Relaxed structures from a DFT study of Sn on Si's site next to interstitial N in Si (Fd-3m)

They can include metastable forms and reference structures, such as a clean host or a free molecule. Learned potentials proposed many of the starting structures, and made any amorphous part.

A periodic cell (NSi255Sn, charge +1), relaxed in DD-r2SCAN (8.5% exact exchange):
257
Lattice="-10.8755 10.8755 10.8755 10.8755 -10.8755 10.8755 10.8755 10.8755 -10.8755" pbc="T T T"
Si 10.865 10.882 -10.86
Si 12.229 9.517 -6.808
Si 9.501 12.247 -6.807
Si 8.134 8.152 -5.461
Si 13.594 8.153 -5.459
Si 10.864 10.881 -5.459
Si 5.431 5.437 -5.432
Si 5.428 16.301 -5.407
Si 9.519 4.087 -4.074
Si 6.793 6.799 -4.079
Si 12.23 6.789 -4.114
Si 9.487 9.52 -4.122
Si 6.773 12.243 -4.102
Si 4.069 14.94 -4.053
Si 4.088 4.096 -4.039
Si 13.585 5.428 -2.753
Si 10.835 8.138 -2.792
Si 8.126 10.874 -2.762
Si 5.441 2.749 -2.662
Si 10.877 2.722 -2.716
Si 8.152 5.441 -2.718
Si 2.713 5.45 -2.698
Si 5.435 8.158 -2.718
Si 2.716 10.874 -2.717
Si 5.437 13.585 -2.708
Si 2.718 16.275 -2.661
Si 12.174 9.505 -1.463
Si 14.956 1.364 -1.364
Si 12.238 4.084 -1.365
Si 17.667 4.079 -1.373
Si 9.514 6.803 -1.371
Si 14.95 6.788 -1.413
Si 6.799 9.52 -1.365
Si 4.076 12.227 -1.353
Si 9.469 12.249 -1.426
Si 4.079 1.367 -1.33
Si 9.543 1.368 -1.326
Si 20.382 1.365 -1.343
Si 1.353 4.087 -1.343
Si 6.803 4.104 -1.327
Si 4.079 6.808 -1.349
Si 1.35 14.926 -1.326
Si 4.078 17.661 -1.329
Si 1.351 20.39 -1.33
Si 13.507 8.112 -0.119
Si 10.806 10.862 -0.111
Si 5.441 0.001 0.017
Si 10.893 -0.002 0.017
Si 16.304 0.003 0.003
Si 2.712 2.729 0.015
Si 8.162 2.726 0.013
Si 13.595 2.724 -0.005
Si 19.016 2.732 0.005
Si 10.872 5.443 -0.009
Si 16.287 5.438 -0.029
Si 5.438 5.458 0.018
Si 2.715 8.165 0.003
Si 8.164 8.162 -0.004
Si 5.441 10.873 0
Si 2.72 13.576 0.017
Si -0.008 16.307 0.013
Si 5.446 16.302 0.014
Si 2.717 19.028 0.017
Si 9.524 9.531 1.35
Si 4.084 -1.366 1.369
Si 9.526 -1.364 1.366
Si 14.947 -1.36 1.358
Si 20.379 -1.359 1.366
Si 1.343 1.375 1.368
Si 6.802 1.364 1.368
Si 12.245 1.364 1.364
Si 17.661 1.366 1.36
Si 4.077 4.09 1.366
Si 9.521 4.086 1.363
Si 14.945 4.086 1.36
Si 1.353 6.808 1.36
Si 6.804 6.814 1.366
Si 12.228 6.798 1.36
Si 4.078 9.522 1.358
Si 1.355 12.224 1.364
Si 6.804 12.232 1.356
Si 4.082 14.943 1.366
Si 1.355 17.667 1.368
Si 2.714 0.004 2.715
Si 8.158 -0.007 2.717
Si 13.594 0 2.719
Si 19.019 0.005 2.717
Si -0.028 2.746 2.715
Si 5.439 2.727 2.717
Si 10.866 2.709 2.716
Si 16.301 2.725 2.717
Si 8.164 5.449 2.718
Si 13.553 5.409 2.726
Si 2.714 5.45 2.717
Si -0.007 8.169 2.717
Si 5.441 8.171 2.717
Si 10.88 8.164 2.715
Si -2.691 10.917 2.726
Si 2.718 10.875 2.719
Si 8.164 10.874 2.717
Si 0.009 13.603 2.716
Si 5.446 13.586 2.72
Si 2.725 16.311 2.717
Si -0.009 19.03 2.717
Si 6.803 -1.37 4.07
Si 12.239 -1.363 4.077
Si 17.654 -1.358 4.066
Si 4.077 1.365 4.067
Si 9.515 1.352 4.071
Si 14.943 1.363 4.076
Si 1.347 4.093 4.068
Si 6.802 4.089 4.07
Si 12.207 4.058 4.089
Si 17.65 4.096 4.071
Si -1.378 6.82 4.071
Si 4.077 6.815 4.066
Si 9.52 6.805 4.086
Si 1.355 9.527 4.076
Si 6.801 9.522 4.081
Si 4.081 12.23 4.077
Si -1.339 12.262 4.089
Si -4.086 14.949 4.086
Si 1.366 14.954 4.071
Si -1.371 17.668 4.07
Si 14.816 6.715 4.197
Si -3.997 9.653 4.197
Si 12.184 9.376 4.266
Si 8.167 -2.732 5.423
Si 13.593 -2.722 5.439
Si 5.44 0 5.416
Si 10.88 -0.001 5.43
Si 16.297 0 5.427
Si -2.735 2.733 5.423
Si 2.712 2.729 5.416
Si 8.164 2.724 5.42
Si 13.589 2.717 5.445
Si -0.015 5.453 5.423
Si 5.442 5.46 5.414
Si 2.718 8.173 5.427
Si 8.157 8.163 5.443
Si 0.001 10.88 5.445
Si 5.441 10.876 5.439
Si 2.719 13.589 5.43
Si -0.006 16.305 5.42
Si 10.869 5.436 5.453
Si -2.707 8.166 5.469
Si 10.861 10.878 5.504
Si -2.717 13.6 5.453
Si 13.558 8.068 5.617
Si -5.35 10.911 5.617
Si 6.802 -4.084 6.78
Si 12.237 -4.091 6.789
Si 4.075 -1.357 6.767
Si 9.523 -1.365 6.778
Si 14.95 -1.36 6.798
Si 1.349 1.369 6.769
Si 6.805 1.364 6.762
Si 12.231 1.356 6.8
Si -1.373 4.091 6.778
Si 4.074 4.107 6.754
Si 9.507 4.075 6.801
Si -4.087 6.805 6.809
Si 1.351 6.82 6.773
Si 6.795 6.801 6.797
Si -1.347 9.525 6.823
Si 4.078 9.519 6.798
Si 9.498 9.505 6.836
Si 1.362 12.239 6.8
Si 6.809 12.232 6.789
Si 4.083 14.946 6.778
Si 12.183 6.736 6.915
Si -6.788 9.506 6.861
Si -4.018 12.286 6.915
Si 8.156 -5.437 8.148
Si 5.434 -2.716 8.121
Si 10.877 -2.722 8.143
Si 2.712 0.006 8.116
Si 8.166 0.009 8.123
Si -0.011 2.73 8.124
Si 5.456 2.759 8.084
Si 2.72 5.468 8.113
Si 5.44 13.592 8.143
Si 10.868 -8.149 8.179
Si 10.872 2.717 8.159
Si -2.722 5.44 8.156
Si 8.153 5.442 8.158
Si -5.428 8.146 8.201
Si 0.009 8.157 8.168
Si 5.436 8.158 8.158
Si 10.845 8.153 8.213
Si -8.156 10.874 8.198
Si -2.681 10.875 8.214
Si 2.72 10.878 8.158
Si 8.144 10.881 8.177
Si 4.088 1.42 9.413
Si 1.345 4.125 9.45
Si 9.515 -4.073 9.503
Si 6.806 -1.356 9.463
Si 12.23 -1.363 9.511
Si 9.509 1.356 9.51
Si -4.077 4.078 9.519
Si 6.791 4.08 9.504
Si -1.36 6.795 9.519
Si 4.074 6.795 9.51
Si 9.49 6.79 9.549
Si -4.067 9.516 9.546
Si 1.367 9.517 9.522
Si 6.786 9.515 9.527
Si 8.156 -2.693 10.847
Si 5.482 0.086 10.757
Si 2.732 2.787 10.765
Si 10.862 -5.423 10.881
Si 10.87 -0.001 10.87
Si -2.713 2.712 10.868
Si 8.151 2.722 10.866
Si 0.006 5.431 10.868
Si 5.432 5.43 10.872
Si -2.708 8.148 10.89
Si 2.72 8.152 10.875
Si 8.136 8.156 10.894
Si 3.762 -1.044 11.829
Si 1.431 1.287 11.975
Si 9.476 -6.758 12.236
Si 6.752 -4.034 12.154
Si 9.507 -1.351 12.235
Si 6.796 1.365 12.235
Si -1.285 4.003 12.229
Si 4.063 4.069 12.225
Si 9.507 4.073 12.239
Si -4.046 6.765 12.243
Si 1.362 6.79 12.232
Si 6.779 6.79 12.241
N 2.619 0.099 12.501
Si 8.095 -5.377 13.59
Sn 5.196 -2.478 13.632
Si 0.13 2.588 13.555
Si 5.43 2.713 13.591
Si -2.667 5.386 13.585
Si 2.72 5.43 13.593
Si 8.144 5.43 13.594
Si -5.419 8.138 13.59
Si 0.008 8.148 13.596
Si 5.422 8.153 13.592
Si 2.948 -0.23 14.139
Si -1.319 1.333 14.94
Si 1.385 4.037 14.94
Si -4.056 4.061 14.947
Si -6.787 6.79 14.945
Si -1.343 6.775 14.947
Si 4.072 6.792 14.956
Si 4.218 1.41 15.142
Si -2.69 2.703 16.301
Si -5.425 5.427 16.299
Si 0.015 5.408 16.301
Si 2.715 2.733 16.379
Si 1.362 1.356 17.719
Si -1.353 4.072 17.671

A periodic cell (NSi255Sn, net moment 1 μB), relaxed in DD-r2SCAN (8.5% exact exchange):
257
Lattice="-10.8755 10.8755 10.8755 10.8755 -10.8755 10.8755 10.8755 10.8755 -10.8755" pbc="T T T"
Si 10.873 10.854 -10.856
Si 12.236 9.495 -6.811
Si 9.509 12.223 -6.805
Si 10.872 10.85 -5.463
Si 8.148 13.59 -5.455
Si 10.871 5.439 -5.438
Si 8.154 8.148 -5.428
Si 13.596 8.142 -5.447
Si 5.44 10.874 -5.421
Si 5.487 5.435 -5.347
Si 14.953 4.074 -4.076
Si 12.235 6.794 -4.078
Si 9.518 9.511 -4.079
Si 6.803 12.236 -4.075
Si 4.082 14.954 -4.076
Si 4.082 4.074 -4.034
Si 6.834 6.804 -4.016
Si 4.119 9.569 -3.969
Si 5.445 2.712 -2.693
Si 16.311 2.713 -2.714
Si 2.72 5.437 -2.684
Si 8.183 5.434 -2.681
Si 13.594 5.435 -2.718
Si 5.466 8.162 -2.665
Si 10.879 8.155 -2.716
Si 2.719 10.911 -2.665
Si 8.16 10.871 -2.717
Si 5.443 13.596 -2.714
Si 2.721 16.313 -2.718
Si 12.234 4.073 -1.364
Si 14.949 6.797 -1.356
Si 1.36 14.958 -1.356
Si 4.084 1.348 -1.34
Si 20.385 1.336 -1.328
Si 1.358 4.072 -1.334
Si 6.808 4.072 -1.34
Si 17.646 4.07 -1.327
Si 4.084 6.798 -1.334
Si 9.539 6.798 -1.337
Si 1.357 9.525 -1.335
Si 6.821 9.522 -1.328
Si 4.086 12.261 -1.327
Si 1.358 20.368 -1.337
Si 2.722 2.71 0.014
Si 8.17 2.707 0.006
Si 13.591 2.71 -0.004
Si 19.023 2.709 0.014
Si -0.005 5.437 0.014
Si 5.446 5.434 0.014
Si 10.892 5.433 0.011
Si 16.295 5.438 0.017
Si 2.719 8.161 0.014
Si 8.177 8.159 0.019
Si -0.011 10.886 0.011
Si 5.447 10.884 0.014
Si 2.718 13.612 0.017
Si 2.723 19.015 0.011
Si 1.36 1.348 1.366
Si 6.82 1.337 1.365
Si 12.24 1.345 1.358
Si 17.664 1.346 1.363
Si -1.366 4.074 1.366
Si 4.083 4.073 1.367
Si 9.529 4.07 1.361
Si 14.942 4.072 1.364
Si 1.346 6.81 1.367
Si 6.809 6.797 1.366
Si 12.247 6.798 1.362
Si 4.082 9.522 1.366
Si 9.533 9.525 1.367
Si 1.354 12.245 1.364
Si 6.81 12.243 1.363
Si 4.084 14.965 1.364
Si 1.358 17.66 1.362
Si 2.724 -0.014 2.716
Si 8.194 -0.037 2.706
Si 13.63 0.017 2.724
Si 19.021 -0.015 2.723
Si -0.004 2.71 2.717
Si 5.452 2.705 2.712
Si 10.888 2.708 2.719
Si 16.319 2.725 2.716
Si 2.715 5.441 2.715
Si 8.17 5.433 2.716
Si 13.596 5.436 2.723
Si -0.025 8.181 2.713
Si 5.446 8.16 2.717
Si 10.892 8.162 2.715
Si 2.712 10.878 2.717
Si 8.171 10.886 2.723
Si -0.01 13.602 2.719
Si 5.432 13.588 2.716
Si 2.72 16.311 2.723
Si -0.006 19.015 2.715
Si 6.819 -1.38 4.071
Si 17.662 -1.374 4.087
Si 4.09 1.345 4.067
Si 9.537 1.337 4.071
Si 14.977 1.372 4.084
Si 1.359 4.073 4.068
Si 6.811 4.066 4.067
Si 12.244 4.072 4.078
Si -1.367 6.807 4.07
Si 4.083 6.797 4.068
Si 9.537 6.796 4.064
Si 1.349 9.523 4.07
Si 6.808 9.522 4.071
Si 4.072 12.236 4.069
Si -1.381 12.251 4.073
Si 6.784 14.93 4.084
Si 1.355 14.957 4.077
Si -1.367 17.668 4.08
Si 4.085 17.663 4.078
Si 12.365 -1.307 4.176
Si 15.041 -3.985 4.286
Si 5.441 -5.443 5.444
Si 5.453 -0.017 5.423
Si 2.725 2.707 5.415
Si 8.173 2.703 5.423
Si 13.6 2.715 5.444
Si -0.004 5.439 5.418
Si 5.449 5.431 5.415
Si 10.89 5.436 5.429
Si 16.307 5.438 5.429
Si -2.73 8.169 5.423
Si 2.718 8.16 5.418
Si 8.181 8.16 5.412
Si -0.013 10.886 5.423
Si 5.442 10.884 5.421
Si -2.748 13.608 5.425
Si 2.719 13.6 5.429
Si 8.159 -2.737 5.455
Si 10.894 -0.003 5.455
Si 10.809 -5.489 5.59
Si 13.645 -2.653 5.59
Si 6.791 -4.084 6.817
Si 12.232 -4.076 6.844
Si 4.085 -1.378 6.777
Si 9.527 -1.371 6.802
Si 1.362 1.328 6.75
Si 6.809 1.347 6.779
Si 12.24 1.365 6.817
Si -1.371 4.075 6.764
Si 4.087 4.07 6.768
Si 9.534 4.071 6.777
Si -4.089 6.803 6.778
Si 1.361 6.795 6.771
Si 6.828 6.794 6.75
Si 12.238 6.797 6.797
Si -1.367 9.523 6.78
Si 4.081 9.527 6.764
Si 9.521 9.514 6.797
Si -4.085 12.241 6.797
Si 1.354 12.245 6.778
Si 6.795 12.228 6.8
Si -1.373 14.96 6.788
Si 9.463 -6.839 6.906
Si 2.718 -0.023 8.119
Si -0.018 2.675 8.079
Si 5.446 2.71 8.125
Si -2.731 5.435 8.125
Si 2.725 5.431 8.117
Si 8.179 5.438 8.119
Si -5.445 8.161 8.139
Si -0.001 8.157 8.123
Si 5.481 8.175 8.079
Si -2.72 10.876 8.149
Si 2.721 10.887 8.125
Si -0.005 13.601 8.139
Si 10.87 -8.185 8.21
Si 8.12 -5.439 8.211
Si 5.432 -2.718 8.164
Si 10.872 -2.715 8.188
Si 8.161 -0.005 8.152
Si 10.875 2.724 8.164
Si 10.876 8.153 8.159
Si -8.154 10.848 8.194
Si 8.161 10.872 8.159
Si 1.341 4.014 9.406
Si 4.142 6.815 9.406
Si 9.506 -4.076 9.541
Si 1.364 -1.356 9.512
Si 6.796 -1.353 9.519
Si 4.087 1.326 9.459
Si -1.353 1.358 9.504
Si 9.509 1.36 9.519
Si -4.068 4.082 9.513
Si 6.83 4.069 9.459
Si -6.792 6.798 9.511
Si -1.374 6.802 9.465
Si 9.512 6.792 9.512
Si -4.084 9.509 9.5
Si 1.355 9.531 9.465
Si 6.798 9.509 9.504
Si -1.353 12.24 9.5
Si 4.074 12.224 9.513
Si -0.034 5.361 10.736
Si 2.795 8.191 10.737
Si 2.699 2.668 10.773
Si 5.488 5.457 10.773
Si -2.722 8.148 10.848
Si 0.008 10.879 10.848
Si 2.72 -2.714 10.874
Si 8.146 -2.709 10.886
Si 0.007 0.01 10.873
Si 5.43 0.014 10.87
Si -2.704 2.721 10.872
Si 8.142 2.726 10.87
Si -5.429 5.441 10.872
Si 10.871 5.436 10.874
Si 8.146 8.149 10.873
Si -5.426 10.862 10.882
Si 5.435 10.86 10.872
Si 1.632 6.524 11.841
Si 3.956 4.2 12
Si 6.787 -4.073 12.24
Si 4.075 -1.349 12.231
Si 9.476 -1.32 12.243
Si 1.372 1.373 12.227
Si 6.704 1.452 12.237
Si -1.34 4.083 12.232
Si 9.505 4.081 12.231
Si -4.064 6.792 12.233
Si 6.783 6.784 12.227
Si -6.789 9.503 12.237
Si -1.343 9.499 12.168
Si 4.073 9.496 12.232
Si 9.507 9.499 12.242
N 2.774 5.383 12.527
Si 8.154 -5.432 13.592
Si 5.429 -2.709 13.595
Si 2.718 0.012 13.593
Si 8.095 0.061 13.585
Si 0.021 2.733 13.602
Si 5.281 2.876 13.558
Si -2.737 5.401 13.599
Si 8.145 5.438 13.593
Sn 0.237 7.92 13.564
Si -5.428 8.144 13.594
Si 5.423 8.136 13.602
Si 2.481 5.676 14.203
Si 6.796 -6.791 14.945
Si 6.781 -1.338 14.948
Si 4.054 1.4 14.945
Si 6.757 4.102 14.945
Si 4.074 -4.074 14.953
Si 1.364 -1.352 14.955
Si -1.346 1.37 14.962
Si -1.412 6.666 15.051
Si 1.265 3.991 15.161
Si 2.717 -2.714 16.313
Si 0.008 0.002 16.323
Si 5.423 0.028 16.3
Si -2.718 2.716 16.33
Si 2.721 2.669 16.404
Si 4.071 -1.347 17.664
Si 1.353 1.322 17.735

A periodic cell (NSi255Sn, charge -1), relaxed in DD-r2SCAN (8.5% exact exchange):
257
Lattice="-10.8755 10.8755 10.8755 10.8755 -10.8755 10.8755 10.8755 10.8755 -10.8755" pbc="T T T"
Si 10.866 10.879 -10.863
Si 12.23 9.515 -6.807
Si 9.502 12.245 -6.807
Si 8.134 8.156 -5.459
Si 13.597 8.15 -5.459
Si 10.865 10.881 -5.458
Si 8.14 13.608 -5.453
Si 5.428 5.437 -5.419
Si 5.426 16.305 -5.41
Si 9.513 4.082 -4.076
Si 6.793 6.802 -4.076
Si 12.231 6.779 -4.118
Si 9.486 9.521 -4.119
Si 6.768 12.243 -4.105
Si 4.071 14.945 -4.052
Si 4.094 4.129 -3.985
Si 10.837 8.129 -2.801
Si 8.123 10.882 -2.762
Si 5.45 2.745 -2.658
Si 10.876 2.726 -2.712
Si 8.153 5.441 -2.714
Si 13.591 5.438 -2.74
Si 2.713 5.476 -2.671
Si 5.437 8.163 -2.713
Si 2.716 10.876 -2.717
Si 5.438 13.591 -2.705
Si 2.712 16.286 -2.669
Si 12.176 9.485 -1.476
Si 14.956 1.365 -1.366
Si 12.236 4.093 -1.36
Si 17.666 4.076 -1.378
Si 9.517 6.803 -1.369
Si 6.802 9.525 -1.361
Si 4.079 12.229 -1.353
Si 9.459 12.26 -1.428
Si 4.079 1.363 -1.334
Si 9.539 1.367 -1.328
Si 20.381 1.367 -1.342
Si 1.351 4.088 -1.342
Si 6.81 4.098 -1.323
Si 4.078 6.827 -1.33
Si 1.351 14.93 -1.328
Si 4.081 17.661 -1.333
Si 1.355 20.389 -1.334
Si 10.796 10.844 -0.159
Si 13.528 8.163 -0.096
Si 5.442 0 0.016
Si 10.89 -0.002 0.016
Si 16.288 0.002 0.017
Si 2.714 2.728 0.013
Si 8.17 2.73 0.021
Si 13.597 2.728 -0.006
Si 16.299 5.438 -0.032
Si 5.441 5.459 0.019
Si 10.88 5.458 0.004
Si 2.716 8.181 0.017
Si 8.172 8.168 0
Si 5.448 10.882 0.005
Si 2.72 13.578 0.016
Si -0.012 16.299 0.021
Si 2.718 19.027 0.016
Si 4.085 -1.367 1.369
Si 14.934 -1.365 1.368
Si 20.379 -1.36 1.365
Si 1.348 1.37 1.366
Si 6.804 1.363 1.368
Si 12.244 1.365 1.361
Si 17.657 1.367 1.362
Si 4.078 4.09 1.365
Si 9.526 4.095 1.369
Si 14.946 4.094 1.357
Si 1.35 6.811 1.362
Si 6.808 6.816 1.365
Si 12.237 6.829 1.362
Si 4.083 9.535 1.368
Si 9.537 9.535 1.351
Si 1.353 12.224 1.361
Si 6.819 12.24 1.355
Si 4.087 14.943 1.365
Si 1.355 17.665 1.368
Si 2.716 0.002 2.715
Si 8.16 -0.009 2.717
Si 13.584 0 2.726
Si 19.017 0.004 2.717
Si -0.02 2.738 2.713
Si 5.441 2.728 2.718
Si 10.873 2.714 2.717
Si 16.298 2.729 2.718
Si 13.558 5.426 2.723
Si 2.713 5.452 2.717
Si 8.168 5.459 2.727
Si -0.012 8.171 2.718
Si 5.445 8.173 2.719
Si 10.9 8.194 2.741
Si -2.709 10.911 2.723
Si 2.718 10.885 2.726
Si 8.174 10.88 2.72
Si 0.003 13.596 2.717
Si 5.454 13.588 2.721
Si 2.726 16.308 2.717
Si -0.01 19.027 2.718
Si 6.805 -1.374 4.07
Si 12.231 -1.368 4.08
Si 17.651 -1.359 4.065
Si 4.078 1.364 4.069
Si 9.52 1.353 4.068
Si 14.937 1.366 4.076
Si 1.348 4.092 4.069
Si 6.804 4.092 4.072
Si 12.212 4.07 4.085
Si -1.379 6.817 4.073
Si 4.077 6.818 4.065
Si 9.529 6.822 4.087
Si 1.352 9.532 4.076
Si 6.81 9.522 4.079
Si 4.085 12.237 4.08
Si -1.352 12.257 4.085
Si 1.365 14.948 4.068
Si -1.374 17.665 4.072
Si 14.843 6.73 4.179
Si -4.012 9.626 4.179
Si 12.185 9.438 4.279
Si 8.169 -2.738 5.422
Si 13.594 -2.728 5.437
Si 5.443 -0.004 5.417
Si 10.876 -0.002 5.435
Si 16.292 0.001 5.425
Si 2.713 2.728 5.418
Si 8.171 2.725 5.417
Si 13.587 2.725 5.446
Si -0.014 5.454 5.422
Si 5.438 5.459 5.417
Si 2.716 8.177 5.425
Si -0.007 10.882 5.446
Si 5.445 10.875 5.437
Si 2.72 13.593 5.435
Si -0.007 16.298 5.417
Si 10.873 5.446 5.452
Si -2.712 8.167 5.465
Si 8.156 8.165 5.456
Si -2.729 13.596 5.452
Si 13.566 8.094 5.567
Si 10.824 10.828 5.555
Si -5.376 10.902 5.567
Si 6.801 -4.084 6.784
Si 12.236 -4.101 6.78
Si 4.075 -1.358 6.771
Si 9.516 -1.366 6.785
Si 14.948 -1.361 6.797
Si 1.349 1.369 6.77
Si 6.814 1.362 6.757
Si 12.229 1.359 6.801
Si -1.374 4.092 6.777
Si 4.072 4.107 6.757
Si 9.512 4.08 6.799
Si -4.086 6.804 6.811
Si 1.35 6.825 6.771
Si 6.792 6.8 6.799
Si -6.79 9.508 6.844
Si -1.352 9.523 6.824
Si 4.079 9.521 6.797
Si 1.359 12.24 6.801
Si 6.818 12.233 6.78
Si 4.084 14.952 6.785
Si 12.201 6.761 6.89
Si 9.464 9.499 6.891
Si -4.043 12.268 6.89
Si 8.161 -5.443 8.142
Si 5.435 -2.717 8.129
Si 10.882 -2.728 8.135
Si 2.711 0.006 8.118
Si 8.156 0.002 8.135
Si -0.013 2.731 8.123
Si 5.465 2.756 8.075
Si 2.712 5.471 8.113
Si 5.446 13.587 8.135
Si 10.873 -8.156 8.173
Si 10.867 2.717 8.163
Si -2.722 5.44 8.162
Si 8.152 5.44 8.161
Si 10.848 8.143 8.217
Si -5.434 8.152 8.192
Si 0.003 8.155 8.17
Si 5.43 8.156 8.163
Si -8.159 10.877 8.187
Si -2.693 10.881 8.206
Si 2.718 10.877 8.158
Si 8.117 10.881 8.204
Si 4.108 1.417 9.4
Si 1.333 4.134 9.448
Si 4.071 -4.07 9.485
Si 9.518 -4.073 9.497
Si 6.788 -1.353 9.485
Si 12.228 -1.363 9.509
Si 9.501 1.357 9.516
Si -4.065 4.069 9.529
Si 6.79 4.077 9.506
Si -1.351 6.783 9.529
Si 4.069 6.792 9.514
Si -4.068 9.512 9.543
Si 1.365 9.514 9.522
Si 6.766 9.516 9.545
Si 9.495 6.784 9.552
Si 2.749 2.797 10.716
Si 8.155 -2.706 10.844
Si 5.43 0.065 10.779
Si 8.142 -8.144 10.881
Si 10.861 -5.424 10.881
Si 10.865 -0.004 10.869
Si -2.685 2.736 10.894
Si 8.135 2.713 10.879
Si -5.425 5.427 10.887
Si -0.018 5.403 10.894
Si 5.425 5.422 10.875
Si -2.71 8.143 10.887
Si 2.711 8.146 10.881
Si 8.134 8.152 10.895
Si 1.466 1.252 11.855
Si 3.766 -1.048 11.976
Si 9.486 -6.768 12.241
Si 6.771 -4.053 12.166
Si 9.499 -1.353 12.233
Si 6.764 1.356 12.237
Si 4.058 4.056 12.227
Si 9.499 4.067 12.245
Si -4.043 6.761 12.249
Si 1.354 6.774 12.231
Si 6.777 6.785 12.241
Si -1.35 9.507 12.241
Si -1.221 3.938 12.307
N 2.607 0.112 12.545
Si 8.111 -5.393 13.584
Sn 5.223 -2.505 13.568
Si 0.339 2.379 13.626
Si 5.399 2.693 13.616
Si -2.654 5.372 13.562
Si 2.713 5.42 13.596
Si 8.135 5.425 13.603
Si -5.419 8.137 13.586
Si 0.005 8.139 13.596
Si 5.42 8.148 13.594
Si 2.275 0.443 14.237
Si 6.777 -6.779 14.948
Si -4.046 4.068 14.942
Si -6.784 6.789 14.945
Si -1.35 6.764 14.942
Si -1.287 1.299 14.957
Si 1.419 4.004 14.957
Si 6.771 4.064 14.962
Si 4.071 6.783 14.955
Si 4.155 1.408 15.154
Si -2.674 2.696 16.278
Si -5.42 5.424 16.298
Si 0.022 5.391 16.278
Si 2.765 2.769 16.431
Si 1.361 1.357 17.703
Si -1.349 4.067 17.662
